Relaxed surfaces of Ti5Si2As2 (Cmce)

Miller indices refer to the conventional cell with roughly a = 12.8 Å, b = 6.7 Å, c = 6.6 Å. A slab's termination, or an adsorbate's site, needn't be the most stable one. Unless it was free, the lattice is the bulk crystal's, which may come from another functional.

A (100) slab (8 As, 8 Si and 20 Ti atoms), relaxed in r2SCAN:
36
Lattice="6.6241 0 0 0 6.699 0 0 0 26.2609" pbc="T T F"
As 3.312 0 7.301
As 0 3.349 7.301
Ti 1.175 1.189 8.26
Ti 4.487 2.161 8.26
Ti 2.137 4.538 8.26
Ti 5.449 5.51 8.26
Si 5.793 0.845 9.917
Si 2.48 2.504 9.917
Si 4.144 4.195 9.917
Si 0.832 5.854 9.917
Ti 3.312 0 9.971
Ti 0 3.349 9.971
Ti 1.101 1.111 11.636
Ti 4.413 2.238 11.636
Ti 2.211 4.461 11.636
Ti 5.523 5.588 11.636
As 3.312 0 12.548
As 0 3.349 12.548
As 0 0 13.713
As 3.312 3.349 13.713
Ti 2.211 1.111 14.625
Ti 5.523 2.238 14.625
Ti 1.101 4.461 14.625
Ti 4.413 5.588 14.625
Ti 0 0 16.29
Si 4.144 0.845 16.344
Si 0.832 2.504 16.344
Ti 3.312 3.349 16.29
Si 5.793 4.195 16.344
Si 2.48 5.854 16.344
Ti 2.137 1.189 18.001
Ti 5.449 2.161 18.001
Ti 1.175 4.538 18.001
Ti 4.487 5.51 18.001
As 0 0 18.96
As 3.312 3.349 18.96

A (011) slab (20 As, 20 Si and 50 Ti atoms), relaxed in r2SCAN:
90
Lattice="9.421 0 0 0 12.7497 0 0 0 26.5313" pbc="T T F"
Si 7.282 0 7.466
As 7.114 3.809 8.256
As 2.055 3.876 8.345
As 2.055 8.874 8.345
As 7.114 8.94 8.256
Si 3.634 0 8.439
Si 1.241 0 8.494
Ti 5.662 1.571 8.63
Ti 4.534 4.105 8.61
Ti 4.534 8.645 8.61
Ti 5.662 11.179 8.63
Ti 8.749 1.7 8.66
Ti 2.287 6.375 8.673
Ti 6.976 6.375 8.657
Ti 8.749 11.05 8.66
Ti 9.303 4.661 9.45
Ti 9.303 8.089 9.45
Si 4.649 6.375 9.643
Si 7.188 0 9.837
Ti 2.436 1.758 9.896
Ti 2.436 10.992 9.896
As 4.719 2.622 10.789
As 4.719 10.127 10.789
Ti 0.067 0 10.938
Ti 4.757 0 10.901
As 0.088 2.607 10.948
Ti 3.063 4.711 10.909
Ti 6.255 4.691 10.899
Si 1.123 6.375 10.917
Si 8.155 6.375 10.941
Ti 3.063 8.039 10.909
Ti 6.255 8.058 10.899
As 0.088 10.143 10.948
Ti 7.081 1.717 11.71
Ti 7.081 11.033 11.71
Si 2.366 0 12.012
Si 4.668 6.375 12.097
Ti 9.386 4.677 12.511
Ti 9.386 8.073 12.511
Ti 3.878 1.71 13.233
Ti 3.878 11.04 13.233
Si 5.827 0 13.261
Si 8.252 0 13.27
Ti 0.78 1.71 13.298
As 2.329 3.782 13.266
As 7.039 3.785 13.266
Ti 2.329 6.375 13.266
Ti 7.039 6.375 13.266
As 2.329 8.968 13.266
As 7.039 8.965 13.266
Ti 0.78 11.04 13.298
Ti 4.693 4.677 14.021
Ti 4.693 8.073 14.021
Si 9.411 6.375 14.434
Si 2.291 0 14.519
Ti 6.997 1.717 14.822
Ti 6.997 11.033 14.822
Ti 4.591 0 15.593
Ti 9.321 0 15.63
As 4.569 2.607 15.583
Ti 1.595 4.711 15.622
Ti 7.824 4.691 15.633
Si 3.535 6.375 15.615
Si 5.924 6.375 15.591
Ti 1.595 8.039 15.622
Ti 7.824 8.058 15.633
As 4.569 10.143 15.583
As 9.359 2.622 15.742
As 9.359 10.127 15.742
Ti 2.222 1.758 16.635
Ti 2.222 10.992 16.635
Si 6.89 0 16.694
Si 0.008 6.375 16.888
Ti 4.775 4.661 17.082
Ti 4.775 8.089 17.082
Ti 8.417 1.571 17.901
Ti 5.33 1.7 17.872
Ti 0.124 4.105 17.921
Ti 2.371 6.375 17.858
Ti 7.103 6.375 17.875
Ti 0.124 8.645 17.921
Ti 5.33 11.05 17.872
Ti 8.417 11.179 17.901
Si 3.417 0 18.037
Si 1.023 0 18.092
As 2.602 3.876 18.187
As 2.602 8.874 18.187
As 6.964 3.809 18.275
As 6.964 8.94 18.275
Si 6.797 0 19.065

A (312) slab (20 As, 20 Si and 50 Ti atoms), relaxed in r2SCAN with the first 29 atoms held:
90
Lattice="9.7845 0 0 0.7136 11.8786 0 0 0 26.6014" pbc="T T F"
Ti 2.964 9.898 11.167
Ti 7.822 10.463 11.23
Ti 4.082 2.573 11.253
As 5.802 4.514 11.269
Si 9.458 4.957 11.285
Si 7.21 7.926 11.307
Ti 2.179 5.521 11.648
As 10.276 9.862 11.95
Ti 5.198 11.609 12.218
As 9.191 1.477 12.486
Ti 7.504 5.819 12.787
Si 2.472 3.414 13.128
Ti 1.861 0.877 13.206
Si 10.009 6.383 13.15
As 3.881 6.825 13.167
Ti 5.6 8.767 13.183
Ti 6.719 1.441 13.268
Ti 8.587 8.572 13.435
Ti 9.742 3.824 13.601
Si 4.204 1.852 13.741
Ti 4.815 4.389 13.664
Ti 1.789 8.378 13.686
As 3.509 10.319 13.703
Si 7.165 10.762 13.719
Ti 9.67 11.326 14.082
As 7.27 3.788 14.384
Ti 2.191 5.535 14.652
As 6.898 7.282 14.92
Ti 5.21 11.623 15.221
Ti 9.74 0.003 7.556
As 4.637 1.708 7.663
Si 7.746 3.772 8.222
Si 5.391 6.646 8.179
Ti 2.871 6.291 8.27
As 9.393 7.118 8.274
Ti 6.988 1.377 8.45
Ti 2.236 1.759 8.501
Ti 4.08 8.824 8.623
As 8.395 10.791 8.556
Si 9.471 2.204 8.653
Si 2.697 11.023 8.732
Ti 5.261 4.081 8.757
Ti 0.296 4.693 8.94
Ti 7.16 8.534 8.858
Ti 0.694 9.35 9.071
Ti 5.233 11.583 9.278
As 2.764 4.106 9.461
Ti 7.489 5.844 9.698
As 2.398 7.654 10.201
Ti 9.755 0.091 10.283
Si 2.505 0.562 10.72
Si 5.48 9.467 10.653
As 6.194 1.028 10.791
Ti 7.888 2.995 10.768
Ti 4.887 6.939 10.789
Ti 9.68 7.497 10.897
Ti 1.087 2.765 10.983
Si 7.045 0.308 15.554
As 0.888 0.704 15.644
Ti 2.576 2.665 15.642
Ti 4.365 7.082 15.645
Si 9.978 9.238 15.559
Ti 9.315 6.722 15.653
Ti 5.589 2.472 15.873
Ti 7.51 9.683 15.993
Ti 8.599 2.268 16.084
As 0.492 4.242 16.068
Ti 2.517 10.175 16.07
Si 4.177 4.634 16.15
Si 1.896 7.656 16.227
As 4.981 9.371 16.473
Ti 6.705 5.151 16.655
Ti 9.701 11.288 17.216
As 3.928 1.098 17.416
Ti 2.193 5.517 17.574
Ti 6.593 7.834 17.805
Ti 6.399 0.579 17.905
Ti 9.995 8.581 18.014
Ti 1.433 1.164 18.145
Si 7.005 3.048 18.144
Si 4.725 6.056 18.111
As 8.634 6.341 18.206
Ti 3.386 8.277 18.208
Ti 4.41 3.431 18.348
Ti 9.471 3.947 18.406
Ti 4.758 10.687 18.493
Si 8.721 1.528 18.635
As 7.712 10.037 18.614
Si 2.086 10.451 18.688
As 2.029 3.543 19.204

A (113) slab (20 As, 20 Si and 50 Ti atoms), relaxed in r2SCAN:
90
Lattice="7.2012 0 0 2.1463 18.9839 0 0 0 25.8703" pbc="T T F"
Ti 7.459 7.939 7.841
Si 1.916 1.377 8.242
As 2.622 8.569 8.214
As 7.191 18.007 8.253
Ti 6.816 15.523 8.436
Si 5.889 9.524 8.74
Si 3.497 4.751 8.794
Ti 4.681 7.192 8.792
Ti 8.252 10.446 8.947
Ti 2.641 13.809 8.946
Ti 2.122 16.71 8.905
Ti 6.892 0.622 9.031
Ti 1.14 3.708 8.983
As 4.386 15.616 8.993
As 6.941 5.918 9.073
Si 7.396 12.963 9.143
Ti 4.769 18.197 9.413
Ti 3.961 2.304 9.468
Ti 2.132 6.534 10.147
Ti 3.738 9.618 10.281
As 3.915 12.214 10.343
As 6.396 2.714 10.371
Si 8.199 14.932 10.407
Ti 5.158 4.949 10.805
Ti 6.717 8.133 10.784
Ti 6.223 11.138 10.788
Ti 5.736 14.151 10.815
Ti 1.565 1.628 10.926
Si 2.708 4.023 10.924
Ti 7.381 17.278 10.943
Si 2.632 18.203 10.894
As 3.861 0.467 11.312
Si 4.295 7.319 11.347
As 1.332 10 11.363
Ti 1.566 12.662 11.468
Ti 3.159 15.756 11.517
Ti 6.239 0.849 12.293
Ti 0.542 4.039 12.322
Si 5.112 9.347 12.405
As 0.828 6.677 12.47
As 5.515 16.185 12.484
Ti 3.552 2.577 12.868
Ti 3.116 5.557 12.935
Ti 4.182 11.718 12.931
Si 6.594 12.715 12.85
Ti 7.79 15.049 12.935
Ti 4.196 18.381 12.94
Ti 2.68 8.538 13.002
Si 8.985 17.384 13.02
As 5.404 4.438 13.4
As 2.863 13.913 13.386
Si 1.119 1.768 13.465
Ti 5.69 7.076 13.548
Ti 7.194 10.266 13.577
Ti 5.219 14.343 14.353
Ti 6.812 17.437 14.402
As 4.899 1.115 14.507
Si 1.937 3.796 14.523
As 2.371 10.648 14.558
Si 3.523 7.092 14.946
Ti 4.667 9.487 14.944
Ti 8.198 12.821 14.928
Si 5.746 11.896 14.976
Ti 6.716 2.982 15.087
Ti 1.074 6.166 15.065
Ti 2.642 15.947 15.055
Ti 2.156 18.961 15.082
As 7.037 8.401 15.499
Si 7.38 15.166 15.463
As 4.463 17.885 15.527
Ti 2.494 1.497 15.59
Ti 4.1 4.581 15.724
Ti 2.271 8.811 16.402
Ti 3.609 11.902 16.457
Si 8.183 17.136 16.727
As 6.492 5.197 16.797
Ti 6.541 10.493 16.84
Ti 5.181 0.669 16.923
Ti 5.092 7.407 16.888
As 3.992 14.483 16.877
Ti 5.737 16.29 16.924
Ti 6.256 13.389 16.965
Si 0.343 1.591 17.13
Ti 1.55 3.923 17.078
Si 2.734 6.364 17.076
Ti 8.763 14.576 17.434
Si 4.315 9.738 17.628
As 8.389 12.092 17.617
As 3.609 2.546 17.656
Ti 5.974 3.176 18.03

A (131) slab (20 As, 20 Si and 50 Ti atoms), relaxed in r2SCAN with the first 38 atoms held:
90
Lattice="9.7845 0 0 -3.8222 13.8501 0 0 0 25.9427" pbc="T T F"
Ti 0 0 10.884
Si 1.967 1.724 10.912
Ti -1.911 6.925 10.884
Ti 1.076 7.239 10.934
Ti 3.712 9.551 10.967
As 8.095 1.921 11.308
As 6.184 8.846 11.308
Si 4.765 4.08 11.387
Ti -1.146 9.765 11.493
Ti 1.49 12.077 11.525
Ti 5.95 11.218 12.33
Ti -1.198 13.529 12.362
As 5.078 0.599 12.547
Si 6.497 5.364 12.468
As 3.167 7.524 12.547
Ti 0.402 2.205 12.921
Si -0.489 7.721 12.944
Ti 3.728 13.744 12.889
Ti 3.389 2.519 12.971
Ti 6.376 2.833 13.022
Ti 1.478 9.444 12.971
Si 3.444 11.168 12.999
Ti -0.773 5.145 13.054
As 1.699 4.44 13.396
As -0.212 11.365 13.396
Si -3.541 13.524 13.475
Ti 4.154 5.359 13.58
Ti 6.79 7.671 13.612
Ti 1.466 6.812 14.418
Ti 4.102 9.124 14.45
Si 2.012 0.958 14.555
As 8.467 3.118 14.634
As 6.556 10.043 14.634
Si 4.811 3.315 15.031
Ti -0.756 9.338 14.976
Ti 1.88 11.65 15.008
Ti 6.778 5.039 15.059
Ti 4.867 11.964 15.059
Ti 4.571 7.183 7.804
As 4.323 9.679 8.059
Si 9.461 0.318 8.226
As 6.286 2.55 8.377
Ti 2.015 8.567 8.472
Si 2.486 2.68 8.796
Ti 4.588 4.348 8.803
Si 6.512 6.202 8.803
Ti 6.653 8.758 8.921
Ti -0.339 11.033 8.934
Ti 2.564 11.374 8.88
Ti 5.453 11.812 8.918
Ti 2.13 0.106 8.981
As 0.878 13.292 8.972
As 2.734 6.213 9.096
Si -0.51 8.458 9.213
Ti 7.201 0.405 9.383
Ti -0.001 2.526 9.46
Ti 4.471 1.79 10.207
Ti 7.109 4.111 10.305
As -0.239 4.999 10.376
Si 1.207 9.793 10.443
As -2.213 11.843 10.354
Ti 2.225 4.3 10.825
Ti 4.849 6.617 10.795
Si 3.958 12.165 10.854
Ti 4.553 0.739 15.118
Si -1.003 6.724 15.089
Ti -1.894 12.272 15.148
Si 1.748 9.096 15.499
As 7.017 0.04 15.567
Ti 9.454 0.927 15.638
As 5.168 7.046 15.589
Ti 2.307 3.248 15.736
Ti 6.779 2.513 16.483
Ti -0.424 4.633 16.56
Si 3.466 10.431 16.729
As 0.221 12.676 16.847
Ti 4.647 4.932 16.962
As 2.077 5.596 16.97
Ti 7.287 7.077 17.025
Ti 3.295 7.856 17.008
Ti 6.087 10.131 17.021
Ti 2.19 0.691 17.14
Si 4.291 2.358 17.147
Ti 0.392 7.514 17.062
Si 6.228 12.687 17.14
Ti 0.94 10.321 17.471
As 0.492 2.489 17.566
Si 7.101 4.721 17.716
As -1.368 9.209 17.884
Ti -1.615 11.706 18.138

A (311) slab (16 As, 16 Si and 40 Ti atoms), relaxed in r2SCAN with the first 26 atoms held:
72
Lattice="9.421 0 0 2.2759 9.5162 0 0 0 27.3214" pbc="T T F"
As 2.382 0.785 11.736
As 7.092 0.785 11.736
Ti 9.431 1.975 11.858
Si 1.206 4.266 12.088
Si 8.215 4.275 12.079
Ti 9.411 6.566 12.308
As 2.329 7.756 12.431
As 7.039 7.756 12.431
Ti 4.753 0.784 12.932
Si 4.731 3.376 12.891
Ti 6.264 5.418 13.344
Ti 3.157 5.407 13.354
Ti 2.382 2.522 13.661
Ti 7.092 2.522 13.661
Ti 10.197 9.142 13.977
Ti 3.882 9.153 13.968
Si 9.454 1.668 14.431
Ti 9.431 4.26 14.389
As 4.711 6.804 14.891
As 9.421 6.804 14.891
Ti 7.049 7.994 15.013
Si 3.558 0.778 15.234
Si 5.969 0.768 15.243
Ti 4.753 3.069 15.464
As 2.382 4.259 15.586
As 7.092 4.259 15.586
Ti 11.662 9.446 7.556
Ti 7.876 6.496 7.933
Ti 10.975 6.613 7.889
Si 9.373 8.633 8.062
As 7.087 4.18 8.484
As 2.36 4.328 8.481
Si 3.577 7.735 8.769
Ti 4.703 5.347 8.866
Si 5.907 7.662 8.856
Ti 7.339 1.595 8.976
As 0.418 1.747 9.206
As 4.717 1.733 9.249
Ti 2.573 0.423 9.31
Ti 9.414 4.311 9.708
Si 9.434 6.891 9.823
Ti 7.786 8.885 10.134
Ti 11.049 8.881 10.176
Ti 2.365 6.03 10.523
Ti 7.064 5.987 10.521
Ti 3.109 3.13 10.773
Ti 6.246 3.16 10.861
Ti 4.705 7.732 11.226
Si 4.688 5.165 11.319
Si 2.351 9.388 15.999
Ti 2.332 6.827 16.103
Ti 1.631 1.921 16.533
Ti 7.955 1.88 16.473
Ti 4.691 8.549 16.785
Ti 9.411 8.558 16.807
Ti 8.638 5.703 17.122
Ti 5.415 5.689 17.21
Si 7.038 7.691 17.504
Ti 4.772 0.771 17.621
Ti 2.264 4.582 18.021
As 4.458 3.37 18.115
As 9.502 3.237 18.178
Ti 6.934 3.456 18.4
Ti 2.325 9.199 18.449
Si 3.486 6.854 18.486
Si 10.576 6.851 18.532
As 2.389 0.743 18.832
As 7.112 0.846 18.822
Si 6.994 5.924 19.272
Ti 5.476 8.005 19.404
Ti 8.576 8.01 19.418
Ti 9.282 5.115 19.749

A (021) slab (16 As, 16 Si and 40 Ti atoms), relaxed in r2SCAN with the first 29 atoms held:
72
Lattice="9.7845 0 0 -1.4778 9.6723 0 0 0 26.3114" pbc="T T F"
Ti 0.828 5.445 11.348
Ti 3.049 8.032 11.348
Ti 1.891 0.624 11.815
Ti 8.689 0.941 11.834
As 0.594 2.908 11.834
Ti 7.976 7.709 11.815
As 5.522 8.646 11.834
Ti 5.702 1.258 11.852
Ti 7.924 3.845 11.852
Ti 3.066 3.522 12.32
Ti 5.288 6.109 12.32
Si 5.581 3.61 12.939
Si 2.782 6.014 12.983
As -0.874 5.736 13.328
Ti 0.815 7.703 13.328
As 2.505 9.67 13.328
Si 7.312 2.123 13.717
Si -1.151 9.392 13.673
Ti 0.043 2.211 14.337
Ti 6.128 9.296 14.337
Ti 4.969 1.888 14.804
As 2.515 2.825 14.823
Ti 7.191 4.475 14.804
Ti 4.204 4.792 14.823
Ti 1.218 5.11 14.841
As 5.894 6.76 14.823
Ti 3.439 7.697 14.841
Ti 2.281 0.289 15.309
Ti 8.366 7.374 15.309
Ti 9.704 0.069 7.411
As 1.775 1.776 7.379
As 6.819 7.649 7.379
Si 7.786 1.716 7.714
Si 4.936 4.164 7.766
Ti 5.295 1.702 8.445
Ti 7.424 4.181 8.445
As 0.252 4.842 8.597
As 3.558 8.692 8.597
Ti 2.695 3.752 8.823
Ti 5.005 6.442 8.823
Ti 1.926 6.749 8.878
Ti 2.657 0.005 8.975
Ti 8.704 7.046 8.975
Ti -0.02 2.294 9.319
Ti 6.036 9.345 9.319
Si -1.205 9.438 9.937
Si 7.28 2.151 10.023
As 3.613 1.879 10.385
Ti 5.316 3.837 10.392
As 6.995 5.817 10.385
Si 3.34 5.535 10.627
Si 0.553 7.928 10.733
Si 9.573 0.182 15.935
Si 1.075 7.48 15.889
Ti 7.589 1.886 16.264
As -0.431 3.809 16.378
As 4.477 9.523 16.378
Si 5.628 3.57 16.584
Si 2.794 6.003 16.806
Ti 3.153 3.452 17.247
Ti 5.371 6.034 17.247
Ti 0.345 5.816 17.613
Ti 2.61 8.453 17.613
Ti -0.312 8.671 17.733
Ti 0.324 1.762 17.757
Ti 6.614 9.086 17.757
As 2.804 0.982 18.115
As 7.759 6.752 18.115
Ti 5.428 1.606 18.171
Ti 7.538 4.064 18.171
Si 5.066 4.052 18.822
Si 7.895 1.622 18.94

A (011) slab (20 As, 20 Si and 50 Ti atoms), relaxed in r2SCAN with the first 36 atoms held:
90
Lattice="9.421 0 0 0 12.7497 0 0 0 26.1278" pbc="T T F"
Ti 0 0 10.911
Ti 4.711 0 10.911
As 0 2.593 10.911
As 4.711 2.593 10.911
Ti 3.157 4.67 10.903
Ti 6.264 4.67 10.918
Si 1.206 6.375 10.904
Si 8.215 6.375 10.917
Ti 3.157 8.08 10.903
Ti 6.264 8.08 10.918
As 0 10.157 10.911
As 4.711 10.157 10.911
Ti 7.049 1.705 11.712
Ti 7.049 11.045 11.712
Si 2.349 0 12.06
Si 4.69 6.375 12.116
Ti 9.411 4.67 12.464
Ti 9.411 8.08 12.464
Si 5.834 0 13.272
Si 8.245 0 13.259
Ti 0.776 1.705 13.258
Ti 3.882 1.705 13.273
As 2.329 3.782 13.266
As 7.039 3.782 13.266
Ti 2.329 6.375 13.266
Ti 7.039 6.375 13.266
As 2.329 8.968 13.266
As 7.039 8.968 13.266
Ti 0.776 11.045 13.258
Ti 3.882 11.045 13.273
Ti 4.668 4.67 14.068
Ti 4.668 8.08 14.068
Si 9.388 6.375 14.415
Si 2.309 0 14.471
Ti 7.029 1.705 14.819
Ti 7.029 11.045 14.819
Si 7.202 0 7.469
Si 9.349 6.375 7.477
As 7.087 3.756 8.3
As 7.087 8.993 8.3
As 2.133 3.818 8.409
As 2.133 8.932 8.409
Si 1.223 0 8.52
Si 3.593 0 8.464
Ti 2.247 6.375 8.516
Ti 7.057 6.375 8.531
Ti 8.705 1.674 8.643
Ti 4.574 4.11 8.617
Ti 4.574 8.64 8.617
Ti 8.705 11.076 8.643
Ti 5.609 1.571 8.663
Ti 5.609 11.178 8.663
Ti 9.346 4.674 9.39
Ti 9.346 8.076 9.39
Si 4.684 6.375 9.62
Si 7.14 0 9.834
Ti 2.421 1.746 9.961
Ti 2.421 11.004 9.961
Ti 4.608 0 15.607
Ti 9.335 0 15.61
As 4.589 2.601 15.577
Ti 1.588 4.727 15.623
Ti 7.81 4.679 15.646
Si 3.534 6.375 15.645
Si 5.925 6.375 15.612
Ti 1.588 8.022 15.623
Ti 7.81 8.071 15.646
As 4.589 10.148 15.577
As 9.39 2.635 15.69
As 9.39 10.115 15.69
Ti 2.232 1.751 16.638
Ti 2.232 10.999 16.638
Si 6.903 0 16.784
Si 9.409 6.375 16.89
Ti 4.781 4.631 17.083
Ti 4.781 8.119 17.083
Ti 8.458 1.608 17.796
Ti 5.325 1.701 17.8
Ti 5.325 11.049 17.8
Ti 8.458 11.141 17.796
Ti 0.14 4.073 17.904
Ti 2.336 6.375 17.87
Ti 7.101 6.375 17.894
Ti 0.14 8.677 17.904
Si 1.003 0 18.115
Si 3.446 0 18.083
As 2.615 3.866 18.184
As 2.615 8.884 18.184
As 6.967 3.771 18.319
As 6.967 8.979 18.319

A (311) slab (16 As, 16 Si and 40 Ti atoms), relaxed in r2SCAN with the first 28 atoms held:
72
Lattice="9.421 0 0 2.2759 9.5162 0 0 0 27.0145" pbc="T T F"
Ti 2.286 5.235 11.234
Si 2.309 2.644 11.276
As 2.276 7.779 11.736
As 6.986 7.779 11.736
Ti 9.325 8.969 11.858
Si 8.245 1.744 12.088
Si 5.834 1.754 12.079
Ti 7.029 4.044 12.308
As 4.658 5.234 12.431
As 9.368 5.234 12.431
Si 2.349 0.854 12.891
Ti 4.647 7.779 12.932
Ti 3.882 2.896 13.344
Ti 0.776 2.885 13.354
Ti 0 0 13.661
Ti 4.711 0 13.661
Ti 7.815 6.62 13.977
Ti 10.921 6.631 13.968
Ti 7.049 1.738 14.389
Si 9.348 8.663 14.431
As 2.329 4.282 14.891
As 7.039 4.282 14.891
Ti 4.668 5.472 15.013
Si 3.452 7.773 15.234
Si 5.863 7.763 15.243
Ti 2.372 0.547 15.464
As 4.711 1.737 15.586
As 9.421 1.737 15.586
Ti 9.359 6.931 7.548
Ti 4.698 6.935 7.57
Ti 5.485 4.02 7.912
Ti 8.596 4.077 7.884
Si 7.024 6.128 7.956
As 4.697 1.664 8.485
As 9.392 1.788 8.475
Ti 2.322 2.828 8.84
Si 3.516 5.161 8.842
Si 10.589 5.195 8.804
Ti 7.171 8.568 8.918
As 4.576 8.819 9.142
As 9.672 8.759 9.205
Ti 2.411 7.422 9.293
Ti 7.028 1.795 9.707
Si 7.044 4.372 9.808
Ti 5.445 6.348 10.194
Ti 8.643 6.359 10.162
Ti 4.674 3.475 10.519
Ti 9.391 3.501 10.522
Ti 0.737 0.604 10.777
Ti 3.85 0.631 10.847
Si 9.392 6.872 15.997
Ti 9.378 4.307 16.091
Ti 7.833 8.873 16.463
Ti 10.957 8.909 16.531
Ti 2.309 6.019 16.785
Ti 7.025 6.052 16.802
Ti 6.31 3.143 17.191
Ti 3.016 3.161 17.226
Si 4.662 5.157 17.493
Ti 4.672 7.755 17.621
Ti 9.273 2.063 18.018
As 2.059 0.842 18.104
As 7.112 0.781 18.087
Ti 4.539 0.925 18.387
Ti 9.372 6.679 18.446
Si 1.085 4.325 18.504
Si 8.193 4.351 18.48
As 2.292 7.715 18.833
As 7.005 7.851 18.848
Si 4.665 3.449 19.209
Ti 3.103 5.452 19.401
Ti 6.211 5.528 19.392

A (221) slab (16 As, 16 Si and 40 Ti atoms), relaxed in r2SCAN with the first 29 atoms held:
72
Lattice="7.2012 0 0 3.1159 14.515 0 0 0 25.2731" pbc="T T F"
Ti 2.556 1.491 10.764
Ti 3.579 6.33 10.797
Si 1.959 8.339 11.057
Si 2.715 11.95 11.097
As 3.853 3.742 11.157
Ti 4.114 9.769 11.22
Ti 0 0 11.41
Ti 6.203 4.746 11.599
Si 7.602 2.565 11.722
As 6.464 10.773 11.662
Si 8.358 6.176 11.762
Ti 6.738 8.185 12.022
Ti 7.761 13.024 12.056
Ti 5.181 1.948 12.479
As 5.411 14.022 12.51
Ti 8.759 10.281 12.763
Ti 2.021 4.098 13.047
As 4.906 6.539 13.015
Ti 2.556 7.537 13.47
Ti 3.579 12.376 13.503
Si 6.8 3.481 13.804
Si 9.16 14.385 13.764
Ti 0.998 1.3 13.927
As 3.853 9.788 13.864
Ti 7.201 6.046 14.116
Ti 6.203 10.792 14.305
As 3.348 2.304 14.368
Si 7.602 8.611 14.428
Si 8.358 12.222 14.468
As 7.87 8.827 7.63
Ti 4.76 12.672 7.559
Ti 5.09 6.55 7.894
As 7.111 12.252 8.228
Ti 3.577 0.278 8.261
Si 2.014 2.312 8.296
Si 2.769 5.862 8.34
Ti 3.034 8.469 8.646
Ti 4.113 3.757 8.702
As 6.525 4.648 8.732
Ti 5.847 9.988 8.694
Si 1.135 0.173 8.899
Si 3.514 11.027 8.914
Ti 9.339 13.276 9.042
Ti 6.809 2.173 9.379
Ti 7.759 6.94 9.371
Ti 8.341 10.436 9.761
As 5.32 7.893 9.904
Ti 1.547 4.235 10.008
As 4.934 0.59 10.291
Ti 5.152 12.614 10.323
Ti 4.656 4.57 14.709
Ti 6.8 14.278 14.696
As 2.259 5.423 15.244
Ti 5.171 7.935 15.3
Ti 5.658 1.83 15.522
As 5.026 12.713 15.592
Ti 9.162 10.142 15.766
Ti 7.584 3.863 16.148
Ti 9.775 13.63 16.144
Si 6.058 5.867 16.546
Ti 8.198 7.286 16.477
Si 6.793 9.531 16.568
As 0.677 1.401 16.8
Ti 3.09 2.312 16.821
Ti 4.466 10.616 16.78
Ti 7.289 12.092 16.876
Si 4.433 0.193 17.179
Si 5.175 3.78 17.204
Ti 3.644 5.859 17.215
As 3.246 8.324 17.17
Ti 5.233 14.016 17.63
As 9.656 11.747 17.884

A (331) slab (24 As, 24 Si and 60 Ti atoms), relaxed in r2SCAN:
108
Lattice="7.2012 0 0 3.1159 20.7384 0 0 0 26.4824" pbc="T T F"
As 4.76 0.235 7.482
Si 1.138 6.448 8.047
Ti 5.111 18.689 8.05
As 4.042 3.876 8.139
Ti 6.367 4.831 8.255
Ti 6.65 8.316 8.394
Ti 2.814 1.507 8.531
Si 0.471 2.567 8.484
Si 2.807 18.054 8.543
Ti 10.268 20.708 8.529
Ti 1.573 10.25 8.597
Si 9.296 14.545 8.923
As 6.572 16.927 9.04
Ti 3.593 12.461 9.148
As 4.899 6.732 9.178
As 4.038 9.954 9.27
Ti 4.176 16.01 9.311
Ti 5.335 2.002 9.384
Ti 7.786 19.286 9.411
Ti 1.963 4.41 9.494
Ti 2.569 7.745 9.701
Si 8.377 12.497 9.741
As 5.292 20.264 9.88
Ti 6.288 11.054 10
Ti 6.918 14.594 10.01
Ti 8.781 16.678 10.386
Si 6.882 3.748 10.491
Ti 7.201 6.381 10.49
Si 7.705 8.954 10.469
Si 6.073 0.126 10.929
Ti 0.983 1.616 10.979
As 3.351 2.611 11.026
As 5.023 13.17 10.974
Ti 3.502 18.805 10.963
Ti 4.674 4.929 11.059
Ti 5.286 8.446 11.193
Ti 2.118 10.68 11.409
Ti 2.586 14.01 11.479
As 2.307 5.966 11.58
As 3.786 16.376 11.731
Ti 6.193 17.405 11.769
Ti 3.657 0.153 11.861
Si 8.319 18.823 11.894
Ti 5.636 2.311 12.316
Si 6.851 10.142 12.327
Ti 7.26 12.704 12.255
Si 7.672 15.287 12.293
Ti 7.664 4.498 12.784
Si 6.053 6.526 12.78
Ti 8.22 7.97 12.811
As 3.405 9.031 12.897
Ti 4.692 11.378 13.016
Ti 5.256 14.733 13
As 4.893 19.396 13.05
As 2.308 12.341 13.432
Ti 9.146 17.005 13.482
Ti 9.71 20.359 13.466
As 0.681 1.969 13.586
Ti 3.067 3.029 13.671
Si 5.234 4.474 13.703
Ti 3.622 6.501 13.699
Si 4.436 0.857 14.156
Ti 5.651 8.689 14.166
Si 6.73 16.451 14.19
Ti 7.142 19.034 14.228
Ti 7.63 10.846 14.621
Si 6.084 12.914 14.589
Ti 8.209 14.333 14.714
As 3.415 15.361 14.752
As 1.778 5.033 14.903
Ti 4.615 17.728 15.003
Ti 1.967 0.32 15.073
Ti 6.001 2.553 15.289
Ti 6.612 6.07 15.423
As 7.935 8.388 15.456
Ti 3.103 9.383 15.503
Ti 3.699 12.932 15.519
As 9.38 18.568 15.508
Si 5.214 10.874 15.554
Si 3.582 2.046 16.013
Ti 4.085 4.619 15.993
Si 4.404 7.252 15.992
Ti 5.621 15.059 16.096
Ti 7.485 17.143 16.473
Ti 8.115 20.683 16.482
As 1.909 11.474 16.602
Si 6.026 19.241 16.741
Ti 1.516 3.254 16.782
Ti 2.123 6.589 16.988
Ti 5.951 8.998 17.099
Ti 6.617 12.452 17.072
As 7.249 1.046 17.212
Ti 3.025 15.728 17.172
As 6.387 4.268 17.305
Ti 3.609 19.277 17.335
As 7.83 14.811 17.442
Si 5.106 17.193 17.559
Ti 2.513 0.749 17.885
Si 4.395 13.684 17.939
Si 3.614 8.433 17.998
Ti 8.472 9.493 17.952
Ti 4.135 11.03 17.954
Ti 4.637 2.683 18.089
Ti 4.919 6.168 18.227
As 7.244 7.123 18.344
Si 2.948 4.552 18.435
Ti 2.09 13.049 18.433
As 6.527 10.764 19.001
